Relaxed point defects in Sc4ZnSnS12In2 (P21)

Each is one defect in a periodic cell, named by the atoms that it adds and removes. Nearby atoms may have rearranged, and its site needn't be the most stable one. Unless it was free, the lattice is the bulk crystal's, which may come from another functional.

One interstitial S atom (In8S49Sc16Sn4Zn4, charge -2), loosely relaxed in r2SCAN:
81
Lattice="-7.6511 0 10.3548 7.6653 0 10.3519 -7.6582 12.5898 0.0014" pbc="T T T"
Sc -4.888 7.588 1.296
S -2.869 7.285 3.074
S -6.599 7.395 3.281
S -2.878 2.123 3.415
S 0.993 2.201 3.42
Sc -2.809 4.778 3.506
In -0.946 2.368 4.912
In -4.782 2.404 4.967
In -2.895 8.671 5.075
S -10.519 11.278 5.11
S -6.658 11.381 5.084
S -4.755 4.867 5.176
In -6.631 8.905 5.199
S -0.972 4.836 5.251
S -4.702 8.682 6.727
S -1.045 8.662 6.683
Sc -8.521 11.177 6.745
S -8.533 8.575 6.787
Sc -4.779 11.324 6.862
S -4.764 1.198 7.094
S -0.973 1.2 7.06
S 2.788 1.347 7.136
S -10.519 11.356 8.54
S -2.865 11.409 8.531
S -6.693 11.302 8.649
S -6.745 3.948 8.742
S 0.843 3.942 8.744
Sc 4.856 1.31 8.842
S -2.802 4.018 8.775
Sc -6.724 1.292 8.949
Sc 0.868 1.27 8.932
Sc -2.808 1.414 8.912
Sn 2.851 3.724 10.017
S -10.517 7.563 9.968
Sn -4.793 3.816 10.111
S -6.587 7.604 10.077
S 0.886 7.574 10.071
Zn -8.614 3.599 10.175
Zn -0.952 3.668 10.272
S -2.852 8.326 10.325
S 6.698 1.308 10.549
Sn -10.49 9.924 10.461
Zn -6.635 9.907 10.506
Zn 0.866 9.87 10.499
S -0.995 1.341 10.584
S -4.747 1.436 10.613
S 2.877 1.373 10.565
Sn -2.823 10.806 11.272
Sc -8.493 7.485 11.654
Sc -0.934 7.743 11.821
Sc -4.789 7.867 11.818
S -8.566 10.118 11.829
S -12.47 10.161 11.759
S -8.568 4.908 12.04
S -0.964 5.033 12.098
S 2.863 4.975 12.054
S -4.751 5.12 12.109
S -5.196 10.218 12.325
S -0.513 10.121 12.356
S -6.762 7.406 13.627
S -2.87 7.471 13.679
S 0.973 2.188 13.77
S -2.884 2.288 13.751
Sc -6.728 4.843 13.919
Sc 0.903 4.837 13.914
Sc -2.797 4.91 13.935
S -10.746 10.772 14.193
In -0.959 2.393 15.267
In -4.766 2.473 15.336
S -6.737 11.359 15.447
S -4.789 4.943 15.568
S -0.926 4.872 15.643
In -6.723 8.885 15.56
In -2.856 8.808 15.7
S -10.451 12.012 15.767
Sc -4.845 11.199 17.092
S -4.835 8.583 17.155
Sc -8.547 11.267 17.293
S -0.852 1.33 17.46
S -6.648 11.302 19.033
S -2.803 3.983 19.077

One interstitial Zn atom (In8S48Sc16Sn4Zn5, charge +2), loosely relaxed in r2SCAN:
81
Lattice="-7.6511 0 10.3548 7.6653 0 10.3519 -7.6582 12.5898 0.0014" pbc="T T T"
Sc -4.868 7.719 1.508
S -6.702 7.487 3.331
S -2.853 7.501 3.317
S -2.882 2.237 3.406
S 0.978 2.22 3.407
Sc -2.819 4.856 3.578
In -0.954 2.415 4.91
In -4.771 2.471 4.967
S -10.551 11.235 5.125
S -6.693 11.196 5.055
S -4.783 4.945 5.205
S -0.947 4.894 5.277
In -6.711 8.712 5.432
In -2.869 8.564 5.504
Sc -8.577 11.17 6.744
Sc -4.928 11.215 6.815
S -8.634 8.554 6.943
S -4.793 1.19 7.048
S -0.958 1.191 7.022
S 2.897 1.187 7.042
S -4.8 8.583 6.983
S -0.971 8.485 7.061
S -6.716 11.34 8.617
S -10.523 11.409 8.609
S -2.905 11.389 8.602
S -6.778 3.996 8.698
S 0.88 4.009 8.696
S -2.81 4.073 8.716
Sc -6.757 1.35 8.898
Sc 0.898 1.372 8.875
Sc -2.804 1.485 8.866
Sc 4.856 1.468 8.883
Sn -4.804 3.842 10.042
Sn 2.854 3.843 10.038
Zn -8.608 3.689 10.177
Zn -0.95 3.703 10.19
S -6.698 7.701 10.209
S -2.882 7.738 10.152
S 0.998 7.664 10.176
S -10.511 7.786 10.19
Zn -6.508 9.973 10.425
S -0.966 1.386 10.522
S 6.692 1.379 10.532
S -4.768 1.469 10.549
S 2.878 1.471 10.543
Zn 0.948 9.965 10.504
Sn -10.616 10.14 10.642
Sn -2.813 10.101 10.647
Sc -0.885 7.59 11.819
Sc -8.547 7.521 11.865
Sc -4.826 7.726 11.862
S -8.514 10.365 11.908
S -0.857 10.282 11.988
S -12.538 10.37 12.018
S -4.799 10.363 11.978
S -8.607 5.008 12.066
S -0.949 5.019 12.074
S -4.773 5.097 12.095
S 2.891 5.096 12.094
S -2.864 7.492 13.645
S -6.702 7.492 13.706
S -2.847 2.224 13.795
S 0.96 2.217 13.803
Sc -6.732 4.828 13.927
Sc 0.916 4.848 13.921
Sc -2.804 4.875 13.927
Zn -8.66 11.057 14.019
In -4.774 2.466 15.315
In -0.948 2.486 15.337
S -10.427 11.118 15.422
S -6.79 11.083 15.37
S -4.777 4.941 15.558
S -0.94 4.943 15.644
In -2.858 8.748 15.725
In -6.699 8.529 15.907
Sc -4.768 11.209 17.15
S -4.737 8.578 17.329
Sc -8.548 11.131 17.293
S -0.946 1.149 17.385
S -6.651 11.312 18.981
S -2.801 4.062 19.068

One interstitial Zn atom (In8S48Sc16Sn4Zn5, charge +1, atomic moments summing to 0.7 μB), loosely relaxed in r2SCAN:
81
Lattice="-7.6511 0 10.3548 7.6653 0 10.3519 -7.6582 12.5898 0.0014" pbc="T T T"
S -0.969 1.374 0.187
Sc -4.862 7.759 1.506
S -5.039 10.279 1.839
S -6.733 7.452 3.331
S -2.862 7.488 3.341
S -2.888 2.241 3.382
S 0.986 2.224 3.379
Sc -2.822 4.87 3.566
In -0.951 2.423 4.868
In -4.784 2.477 4.932
S -10.54 11.229 5.025
S -6.672 11.219 5.055
S -4.795 4.942 5.194
S -0.946 4.891 5.266
In -6.71 8.737 5.393
In -2.863 8.582 5.51
Sc -8.621 11.193 6.713
Sc -4.941 11.206 6.836
S -8.627 8.569 6.91
S -4.825 1.224 7.016
S -0.919 1.221 6.98
S 2.906 1.181 7.047
S -0.946 8.48 7.047
S -4.812 8.582 6.969
S -10.515 11.447 8.462
S -6.731 11.331 8.622
S -2.9 11.379 8.611
S -6.782 3.986 8.706
S 0.891 3.997 8.698
S -2.809 4.065 8.696
Sc -2.803 1.44 8.781
Sc -6.751 1.336 8.901
Sc 0.899 1.356 8.869
Sc 4.857 1.457 8.894
Sn -4.792 3.82 10.029
Sn 2.855 3.835 10.055
S -2.896 7.72 10.138
Zn -8.603 3.69 10.198
Zn -0.957 3.684 10.173
S -6.706 7.706 10.203
S 0.982 7.655 10.167
S -10.53 7.958 10.261
S -4.743 1.448 10.521
S -0.985 1.367 10.484
S 2.873 1.457 10.547
Zn -6.537 9.993 10.47
Zn 0.951 9.955 10.546
Sn -2.826 10.08 10.646
Sn -10.656 10.383 10.797
Sc -0.888 7.574 11.8
Sc -4.847 7.714 11.847
Sc -8.579 7.58 11.858
S -8.401 10.271 12.047
S -4.794 10.347 11.99
S -0.886 10.259 11.996
S -8.612 5.022 12.07
S -0.96 4.996 12.063
S -4.772 5.081 12.08
S 2.881 5.091 12.101
S -2.874 7.466 13.63
S -6.691 7.47 13.713
S -2.852 2.208 13.797
S 0.939 2.207 13.784
Sc -6.736 4.84 13.912
Sc 0.903 4.847 13.913
Sc -2.812 4.862 13.92
Zn -8.602 11.05 14.087
In -4.784 2.45 15.313
In -0.952 2.468 15.341
S -6.752 11.103 15.422
S -10.396 11.126 15.455
S -4.779 4.921 15.556
S -0.953 4.922 15.642
In -2.848 8.754 15.69
In -6.658 8.545 15.897
Sc -4.697 11.235 17.138
S -4.702 8.583 17.318
Sc -8.508 11.117 17.329
S -0.947 1.143 17.398
S -6.616 11.307 19.012
S -2.799 4.048 19.082

One interstitial Sc atom (In8S48Sc17Sn4Zn4, charge +3), relaxed in r2SCAN:
81
Lattice="-7.6511 0 10.3548 7.6653 0 10.3519 -7.6582 12.5898 0.0014" pbc="T T T"
S -0.973 1.268 0.354
Sc -4.858 7.744 1.44
S -2.871 7.53 3.239
S -6.69 7.467 3.312
Sc -8.631 12.532 3.285
Sc -2.811 4.988 3.519
S -2.676 2.061 3.591
S 0.771 2.061 3.601
In -4.791 2.346 4.943
S -10.367 11.394 4.94
S -6.826 11.355 4.907
S -4.709 4.818 5.176
In -0.96 2.753 5.306
S -0.95 5.148 5.27
In -6.731 8.789 5.341
In -2.866 8.83 5.31
Sc -4.788 11.28 6.735
S -4.809 8.669 6.83
Sc -8.555 11.22 6.844
S -8.633 8.629 6.871
S -0.968 8.581 6.864
S -4.762 1.22 7.109
S 2.871 1.226 7.113
S -0.955 1.224 7.158
S -6.672 11.318 8.571
S -10.551 11.401 8.552
S -2.869 11.387 8.583
S 0.882 3.957 8.735
S -6.821 3.914 8.75
S -2.807 4.025 8.762
Sc 4.839 1.398 8.943
Sc -6.737 1.284 8.95
Sc 0.906 1.31 8.994
Sc -2.806 1.434 8.991
Sn -4.821 3.814 10.054
Sn 2.869 3.81 10.053
S -6.656 7.648 10.108
S -10.555 7.724 10.088
Zn -0.942 3.659 10.224
S -2.813 7.817 10.153
S 0.914 7.752 10.183
Zn -8.608 3.603 10.274
Zn -6.709 9.952 10.435
Zn 1.044 10.031 10.505
S -4.794 1.446 10.632
S -0.963 1.353 10.626
S 2.903 1.443 10.632
Sn -10.487 10.087 10.578
Sn -2.918 10.162 10.642
Sc -8.541 7.613 11.736
Sc -4.848 7.733 11.785
Sc -0.895 7.492 11.859
S -8.523 10.265 11.922
S -12.445 10.364 11.96
S -4.893 10.362 11.968
S -0.895 10.464 12.007
S -8.608 5.005 12.072
S -0.946 4.983 12.098
S -4.77 5.088 12.094
S 2.881 5.093 12.088
S -6.695 7.511 13.626
S -2.872 7.479 13.618
S -2.857 2.196 13.774
S 0.961 2.179 13.776
Sc 0.932 4.804 13.949
Sc -6.747 4.934 13.873
Sc -2.816 4.834 13.954
In -4.756 2.358 15.304
In -0.95 2.403 15.332
S -6.693 11.28 15.378
S -4.848 4.83 15.53
S -10.519 11.32 15.45
S -0.938 4.879 15.644
In -2.819 8.845 15.617
In -6.69 8.788 15.714
Sc -8.558 11.199 17.09
Sc -4.903 11.278 17.119
S -4.708 8.678 17.167
S -0.948 1.205 17.466
S -6.691 11.312 18.959
S -2.76 3.98 19.126

One interstitial Sc atom (In8S48Sc17Sn4Zn4, charge +2, atomic moments summing to 0.7 μB), loosely relaxed in r2SCAN:
81
Lattice="-7.6511 0 10.3548 7.6653 0 10.3519 -7.6582 12.5898 0.0014" pbc="T T T"
Sc -4.859 7.733 1.434
S -2.872 7.5 3.227
S -6.679 7.463 3.315
Sc -8.568 12.441 3.319
Sc -2.812 4.955 3.521
S -2.688 2.067 3.581
S 0.784 2.069 3.581
In -4.786 2.351 4.94
S -6.798 11.354 4.942
S -10.356 11.394 4.964
S -4.714 4.823 5.181
In -0.96 2.727 5.279
S -0.954 5.125 5.274
In -6.709 8.799 5.335
In -2.863 8.831 5.278
Sc -4.739 11.298 6.718
S -0.969 8.598 6.834
S -4.787 8.672 6.817
S -8.617 8.627 6.866
Sc -8.532 11.215 6.86
S -4.762 1.222 7.11
S 2.835 1.257 7.084
S -0.963 1.222 7.157
S -2.892 11.402 8.445
S -10.553 11.391 8.55
S -6.653 11.31 8.58
S -6.819 3.904 8.763
S 0.873 3.948 8.759
S -2.812 4.014 8.786
Sc -6.751 1.272 8.946
Sc 4.827 1.353 8.869
Sc 0.899 1.295 8.988
Sc -2.813 1.425 8.992
Sn -4.827 3.801 10.078
Sn 2.873 3.779 10.055
S -6.666 7.625 10.095
S -10.561 7.703 10.076
S 0.914 7.769 10.188
S -2.812 7.946 10.216
Zn -8.621 3.571 10.271
Zn -0.948 3.653 10.256
Zn -6.706 9.929 10.443
Zn 1.038 10.052 10.546
S -0.969 1.341 10.628
S -4.801 1.427 10.631
S 2.907 1.411 10.606
Sn -10.488 10.065 10.569
S 6.673 1.237 10.663
Sn -2.918 10.353 10.765
Sc -8.538 7.59 11.722
Sc -4.835 7.765 11.775
Sc -0.911 7.55 11.862
S -8.537 10.241 11.914
S -12.421 10.351 11.968
S -8.611 4.983 12.068
S -0.948 5.01 12.105
S -4.772 5.082 12.107
S 2.882 5.079 12.083
S -5.011 10.29 12.07
S -0.727 10.413 12.211
S -6.711 7.489 13.623
S -2.874 7.483 13.639
S -2.856 2.219 13.763
S 0.97 2.195 13.76
Sc 0.934 4.823 13.944
Sc -6.751 4.933 13.875
Sc -2.813 4.861 13.952
In -4.761 2.39 15.287
In -0.942 2.424 15.305
S -10.519 11.312 15.351
S -6.687 11.309 15.375
S -4.846 4.855 15.533
S -0.932 4.894 15.643
In -2.818 8.859 15.629
In -6.702 8.823 15.673
Sc -8.615 11.22 17.058
Sc -4.931 11.276 17.142
S -4.731 8.684 17.152
S -0.925 1.23 17.43
S -6.72 11.304 18.967
S -2.765 3.965 19.119

One interstitial Sn atom (In8S48Sc16Sn5Zn4, charge +4), loosely relaxed in r2SCAN:
81
Lattice="-7.6511 0 10.3548 7.6653 0 10.3519 -7.6582 12.5898 0.0014" pbc="T T T"
S -0.971 1.427 0.17
Sc -4.926 7.64 1.513
S -6.7 7.514 3.344
S -2.882 2.164 3.433
S 0.972 2.236 3.417
Sc -2.817 4.66 3.519
S -2.869 7.818 3.496
In -0.937 2.432 4.939
In -4.79 2.501 4.999
S -6.627 11.14 5.031
S -0.999 4.932 5.233
S -4.727 5.003 5.151
S -2.861 11.114 5.287
In -6.721 8.666 5.49
In -2.873 8.318 5.985
Sc -8.604 11.21 6.619
Sc -5.015 11.232 6.919
S -0.959 1.206 7.03
S -8.664 8.596 6.967
S -4.773 1.216 7.056
S 2.869 1.189 7.06
S -4.926 8.523 7.182
S -0.812 8.504 7.18
S -10.534 11.475 8.451
S -6.829 11.38 8.642
S -2.871 11.386 8.554
S -6.771 4.061 8.679
S -2.802 4.141 8.714
S 0.877 4.067 8.682
Sc -6.747 1.435 8.902
Sc 0.886 1.438 8.905
Sc 4.856 1.487 8.873
Sc -2.804 1.571 8.885
Sn -4.802 3.895 10.034
Sn 2.871 3.875 9.985
Zn -8.608 3.731 10.136
Zn -0.942 3.759 10.185
S -10.531 7.569 10.205
S -6.703 7.704 10.194
S 1.003 7.696 10.187
S -2.879 7.751 10.157
Sn -10.496 9.931 10.2
Zn -6.323 9.935 10.273
Zn 0.599 9.925 10.269
S -0.978 1.447 10.536
S 2.882 1.516 10.545
S -4.764 1.524 10.554
Sn -2.841 10.129 10.622
S -8.664 10.384 11.846
Sc -8.477 7.509 11.855
Sc -0.934 7.588 11.87
Sc -4.807 7.724 11.889
S -12.326 10.429 11.857
S -0.882 10.316 11.967
S -4.82 10.384 11.953
S -8.628 5.034 12.062
S -0.947 5.047 12.085
S -4.777 5.117 12.105
S 2.908 5.106 12.088
Sn -10.486 10.269 13.448
S -6.702 7.505 13.7
S -2.868 7.488 13.653
S -2.87 2.211 13.793
S 0.993 2.249 13.782
Sc -6.721 4.833 13.939
Sc 0.899 4.845 13.932
Sc -2.812 4.853 13.945
In -0.937 2.443 15.291
In -4.78 2.479 15.334
S -2.856 11.233 15.328
S -6.774 11.132 15.382
S -0.94 4.916 15.645
S -4.785 4.956 15.571
In -2.861 8.76 15.717
In -6.66 8.658 15.843
Sc -4.785 11.238 16.96
S -4.722 8.61 17.319
Sc -8.372 11.193 17.282
S -0.936 1.172 17.384
S -2.787 4.089 19.02
S -6.548 11.379 18.996

One interstitial Sn atom (In8S48Sc16Sn5Zn4, charge +2), relaxed in r2SCAN:
81
Lattice="-7.6511 0 10.3548 7.6653 0 10.3519 -7.6582 12.5898 0.0014" pbc="T T T"
S -0.939 1.324 0.192
Sc -4.824 7.708 1.328
S -6.669 7.512 3.18
S -2.863 7.522 3.189
S -2.873 2.339 3.462
S 1.004 2.312 3.451
Sc -2.763 4.958 3.593
In -4.771 2.497 5.009
In -0.928 2.509 4.95
In -6.674 9.059 5.037
S -6.683 11.479 4.969
S -10.49 11.285 5.066
In -2.806 8.825 5.247
S -4.828 5.015 5.274
S -0.935 4.989 5.314
S -8.514 8.593 6.681
S -4.833 8.608 6.682
Sc -8.545 11.271 6.711
Sc -4.814 11.311 6.709
S -0.947 8.549 6.828
S -0.933 1.254 7.043
S -4.766 1.214 7.076
S 2.904 1.267 7.079
Sn -6.647 6.292 7.293
S -6.673 11.314 8.543
S -10.503 11.372 8.534
S -2.854 11.376 8.531
S 0.902 3.966 8.736
S -6.744 3.927 8.848
S -2.783 4.027 8.765
Sc -6.735 1.187 8.888
Sc 0.92 1.308 8.916
Sc -2.773 1.406 8.889
Sc 4.879 1.415 8.889
S -6.654 7.594 10.019
S 1.005 7.626 10.033
S -10.483 7.714 10.027
S -2.861 7.713 10.024
Sn 2.866 3.784 10.077
Zn -0.91 3.645 10.232
Sn -4.708 3.737 10.154
Zn -8.677 3.619 10.295
Zn -6.672 9.944 10.374
Zn 0.985 9.929 10.413
S -0.951 1.336 10.557
S -4.761 1.378 10.579
S 2.914 1.418 10.579
Sn -10.459 10.085 10.564
Sn -2.822 10.086 10.558
Sc -8.552 7.573 11.74
Sc -0.859 7.583 11.677
Sc -4.785 7.7 11.736
S -8.474 10.22 11.89
S -0.847 10.238 11.894
S -12.465 10.307 11.872
S -4.833 10.288 11.861
S -8.589 5.013 12.103
S -0.941 5.013 12.083
S -4.748 5.085 12.126
S 2.926 5.091 12.101
S -2.83 7.523 13.54
S -6.661 7.522 13.563
S -2.84 2.335 13.812
S 1.009 2.283 13.785
Sc 0.942 4.885 13.853
Sc -6.716 4.922 13.967
Sc -2.801 4.956 13.952
In -0.908 2.453 15.302
S -6.672 11.242 15.342
In -4.748 2.553 15.361
S -10.51 11.293 15.419
S -4.742 5.034 15.591
In -2.887 8.815 15.605
S -0.853 4.973 15.685
In -6.668 8.767 15.669
Sc -8.535 11.173 17.049
Sc -4.808 11.199 17.047
S -4.744 8.56 17.185
S -0.916 1.208 17.39
S -6.668 11.265 18.905
S -2.782 4.03 19.118

One interstitial Sn atom (In8S48Sc16Sn5Zn4, charge +3, atomic moments summing to 0.7 μB), loosely relaxed in r2SCAN:
81
Lattice="-7.6511 0 10.3548 7.6653 0 10.3519 -7.6582 12.5898 0.0014" pbc="T T T"
S -0.967 1.403 0.199
Sc -4.906 7.657 1.486
S -6.689 7.516 3.338
S -2.879 2.244 3.44
S 0.973 2.254 3.441
S -2.859 7.974 3.365
Sc -2.817 4.762 3.547
In -4.782 2.534 5.007
In -0.943 2.476 4.951
S -6.594 11.152 5.038
S -4.742 5.03 5.176
S -0.984 4.969 5.255
In -6.696 8.68 5.481
S -2.868 11.104 5.464
In -2.876 8.448 5.847
Sc -8.588 11.222 6.599
S -8.667 8.614 6.937
S -0.951 1.219 7.026
Sc -4.991 11.212 6.959
S -4.779 1.229 7.054
S 2.869 1.194 7.091
S -0.847 8.485 7.149
S -4.898 8.504 7.152
S -10.535 11.454 8.395
S -6.831 11.367 8.639
S -2.873 11.39 8.635
S -6.778 4.032 8.712
S 0.876 4.037 8.714
S -2.801 4.11 8.731
Sc -6.753 1.397 8.916
Sc 0.891 1.401 8.915
Sc -2.803 1.534 8.878
Sc 4.857 1.466 8.901
Sn 2.867 3.859 10.026
Sn -4.801 3.873 10.05
Sn -10.501 9.83 10.086
Zn -8.617 3.707 10.178
Zn -0.947 3.724 10.209
S -10.532 7.47 10.155
S -6.666 7.649 10.174
S 0.979 7.65 10.175
S -2.871 7.754 10.167
Zn -6.448 9.925 10.331
Zn 0.727 9.921 10.342
S -0.986 1.41 10.54
S -4.757 1.501 10.556
S 2.879 1.498 10.571
Sn -2.839 10.125 10.679
S -12.376 10.337 11.643
S -8.612 10.262 11.626
Sc -8.482 7.524 11.823
Sc -0.916 7.583 11.858
Sc -4.812 7.716 11.872
S -0.856 10.289 11.994
S -4.847 10.355 11.972
S -8.626 5.029 12.082
S -0.95 5.028 12.097
S -4.769 5.099 12.117
S 2.903 5.101 12.11
Sn -10.473 10.626 13.379
S -2.865 7.471 13.648
S -6.702 7.512 13.69
S -2.873 2.194 13.824
S 0.99 2.262 13.807
Sc -6.721 4.858 13.944
Sc 0.9 4.864 13.939
Sc -2.81 4.848 13.952
In -0.936 2.441 15.322
S -2.861 11.248 15.311
In -4.783 2.48 15.366
S -6.814 11.144 15.391
S -4.779 4.958 15.579
S -0.941 4.916 15.655
In -2.865 8.78 15.688
In -6.69 8.672 15.836
Sc -4.809 11.25 16.944
S -4.725 8.627 17.29
Sc -8.401 11.17 17.326
S -0.939 1.175 17.414
S -6.55 11.367 18.999
S -2.795 4.063 19.055

One interstitial In atom (In9S48Sc16Sn4Zn4, charge +3), relaxed in r2SCAN:
81
Lattice="-7.6511 0 10.3548 7.6653 0 10.3519 -7.6582 12.5898 0.0014" pbc="T T T"
S -0.972 1.306 0.345
Sc -4.862 7.751 1.468
In -8.664 12.579 3.21
S -6.689 7.456 3.343
S -2.873 7.542 3.26
Sc -2.808 5.007 3.533
S -2.696 2.11 3.605
S 0.766 2.068 3.614
In -4.804 2.352 4.979
S -6.79 11.299 4.966
S -10.386 11.359 4.996
S -4.704 4.824 5.201
In -0.962 2.763 5.331
S -0.948 5.161 5.286
In -2.862 8.825 5.343
In -6.721 8.761 5.389
Sc -4.797 11.255 6.762
S -8.63 8.601 6.913
S -4.791 8.638 6.873
S -0.961 8.582 6.893
Sc -8.542 11.197 6.861
S -4.758 1.22 7.133
S 2.869 1.214 7.133
S -0.953 1.216 7.167
S -6.671 11.313 8.609
S -10.546 11.397 8.577
S -2.866 11.394 8.603
S -6.805 3.931 8.756
S -2.801 4.025 8.786
S 0.878 3.958 8.761
Sc 4.834 1.412 8.946
Sc -6.735 1.298 8.956
Sc 0.904 1.305 9.009
Sc -2.801 1.428 9.006
Sn -4.817 3.816 10.075
Sn 2.867 3.814 10.076
S -6.652 7.648 10.134
S -10.558 7.729 10.115
Zn -0.944 3.643 10.246
S -2.798 7.823 10.184
S 0.902 7.776 10.218
Zn -8.603 3.64 10.266
Zn -6.709 9.95 10.467
Zn 1.067 10.059 10.519
S -0.962 1.342 10.645
S -4.796 1.449 10.646
S 2.907 1.447 10.646
Sn -10.486 10.094 10.606
Sn -2.909 10.172 10.66
Sc -8.542 7.622 11.755
Sc -4.839 7.734 11.807
Sc -0.897 7.45 11.899
S -8.524 10.267 11.952
S -12.44 10.371 11.992
S -4.879 10.362 11.992
S -0.867 10.492 12.007
S -8.608 5.017 12.086
S -0.946 4.96 12.127
S -4.767 5.091 12.114
S 2.877 5.1 12.109
S -6.69 7.521 13.646
S -2.871 7.466 13.647
S -2.861 2.191 13.791
S 0.964 2.18 13.799
Sc -6.752 4.957 13.884
Sc -2.825 4.827 13.984
Sc 0.936 4.804 13.979
In -4.756 2.336 15.325
In -0.952 2.404 15.346
S -6.692 11.282 15.399
S -10.521 11.312 15.478
S -4.861 4.81 15.551
S -0.942 4.879 15.669
In -6.688 8.794 15.739
In -2.812 8.828 15.653
Sc -8.558 11.199 17.109
Sc -4.894 11.27 17.137
S -4.713 8.667 17.196
S -0.948 1.209 17.476
S -6.685 11.324 18.972
S -2.77 3.996 19.135

One interstitial In atom (In9S48Sc16Sn4Zn4, charge +1), relaxed in r2SCAN:
81
Lattice="-7.6511 0 10.3548 7.6653 0 10.3519 -7.6582 12.5898 0.0014" pbc="T T T"
S -0.967 1.383 0.195
Sc -4.854 7.73 1.411
In -0.966 0.03 2.906
S -2.88 7.597 3.225
S -6.717 7.546 3.255
S -2.855 2.415 3.602
S 0.939 2.396 3.601
Sc -2.828 5.043 3.626
S -6.726 11.249 5.026
In -4.825 2.619 5.081
S -10.483 11.297 5.1
In -0.96 2.726 5.181
S -4.807 5.091 5.258
In -2.865 8.877 5.297
S -0.953 5.169 5.354
In -6.689 8.752 5.38
Sc -4.821 11.259 6.712
Sc -8.55 11.186 6.796
S -8.62 8.571 6.884
S -4.751 8.625 6.865
S -0.965 8.635 6.851
S -0.949 1.239 7.102
S -4.76 1.259 7.102
S 2.873 1.258 7.099
S -2.863 11.415 8.522
S -6.67 11.338 8.591
S -10.534 11.41 8.574
S -6.778 3.992 8.752
S -2.805 4.039 8.793
S 0.883 3.973 8.765
Sc -6.734 1.327 8.885
Sc 4.841 1.462 8.881
Sc 0.905 1.316 8.957
Sc -2.796 1.44 8.955
Sn -4.812 3.82 10.101
Sn 2.862 3.826 10.099
S -2.893 7.65 10.052
S 0.996 7.587 10.083
S -10.53 7.745 10.085
S -6.682 7.66 10.106
Zn -8.598 3.723 10.252
Zn -0.941 3.652 10.252
Zn 1.027 9.893 10.315
Zn -6.706 9.97 10.439
Sn -2.898 10.018 10.462
S -0.96 1.349 10.608
S -4.795 1.448 10.61
S 2.913 1.454 10.607
Sn -10.496 10.111 10.597
Sc -0.888 7.513 11.726
Sc -8.547 7.625 11.754
Sc -4.85 7.724 11.766
S -0.874 10.158 11.751
S -12.524 10.34 11.872
S -8.523 10.29 11.93
S -4.811 10.337 11.873
S -0.953 4.994 12.106
S -8.613 5.053 12.122
S -4.783 5.108 12.13
S 2.891 5.112 12.129
S -6.689 7.587 13.615
S -2.85 7.551 13.572
S -2.899 2.323 13.817
S 0.996 2.311 13.829
Sc 0.912 4.935 13.957
Sc -6.737 5.01 13.977
Sc -2.811 4.963 13.962
In -0.958 2.51 15.301
S -6.668 11.303 15.343
In -4.734 2.61 15.427
S -10.522 11.35 15.416
S -4.768 5.082 15.609
S -0.946 4.985 15.666
In -6.68 8.83 15.712
In -2.848 8.805 15.667
Sc -8.545 11.246 17.037
Sc -4.829 11.259 17.07
S -4.755 8.626 17.212
S -0.945 1.261 17.402
S -6.683 11.343 18.904
S -2.796 4.062 19.131

One interstitial In atom (In9S48Sc16Sn4Zn4, charge +2, atomic moments summing to 0.7 μB), relaxed in r2SCAN:
81
Lattice="-7.6511 0 10.3548 7.6653 0 10.3519 -7.6582 12.5898 0.0014" pbc="T T T"
S -0.969 1.305 0.311
Sc -4.854 7.721 1.461
In -8.667 12.58 3.028
S -6.704 7.492 3.317
S -2.877 7.544 3.268
S 0.867 2.246 3.625
S -2.78 2.265 3.622
Sc -2.815 4.991 3.602
S -6.763 11.262 5.01
In -4.818 2.49 5.053
S -10.44 11.312 5.056
S -4.764 4.958 5.248
In -0.957 2.728 5.276
S -0.95 5.15 5.342
In -2.864 8.831 5.342
In -6.707 8.744 5.404
Sc -4.818 11.244 6.738
Sc -8.55 11.177 6.844
S -8.626 8.572 6.918
S -4.773 8.621 6.89
S -0.964 8.594 6.897
S -4.761 1.224 7.134
S 2.873 1.221 7.135
S -0.952 1.211 7.151
S -6.673 11.308 8.615
S -10.54 11.389 8.593
S -2.868 11.382 8.571
S -6.798 3.928 8.778
S -2.806 4.018 8.803
S 0.884 3.95 8.777
Sc -6.726 1.281 8.94
Sc 4.832 1.407 8.937
Sc 0.903 1.295 8.998
Sc -2.796 1.42 8.996
Sn -4.815 3.799 10.105
Sn 2.865 3.802 10.106
S -6.672 7.637 10.147
S -10.541 7.72 10.126
S -2.852 7.698 10.132
S 0.955 7.653 10.165
Zn -0.942 3.646 10.264
Zn -8.598 3.652 10.292
Zn 1.049 9.95 10.421
Zn -6.714 9.945 10.475
S -0.961 1.342 10.643
S -4.791 1.429 10.644
S 2.906 1.431 10.645
Sn -10.49 10.086 10.621
Sn -2.913 10.057 10.559
Sc -0.891 7.497 11.831
Sc -8.545 7.606 11.787
Sc -4.85 7.706 11.812
S -12.487 10.336 11.944
S -4.843 10.329 11.945
S -0.876 10.278 11.876
S -8.526 10.265 11.966
S -8.609 5.016 12.128
S -0.949 4.981 12.128
S -4.777 5.077 12.142
S 2.888 5.085 12.138
S -2.859 7.498 13.627
S -6.69 7.53 13.656
S -2.878 2.246 13.827
S 0.98 2.233 13.833
Sc -6.743 4.947 13.955
Sc -2.812 4.886 13.985
Sc 0.92 4.86 13.979
In -0.954 2.441 15.344
In -4.74 2.485 15.405
S -6.68 11.27 15.382
S -10.522 11.311 15.462
S -4.801 4.956 15.602
S -0.942 4.918 15.681
In -6.685 8.79 15.748
In -2.833 8.8 15.681
Sc -8.549 11.205 17.086
Sc -4.847 11.252 17.097
S -4.735 8.635 17.228
S -0.947 1.217 17.465
S -6.675 11.312 18.943
S -2.773 3.995 19.16
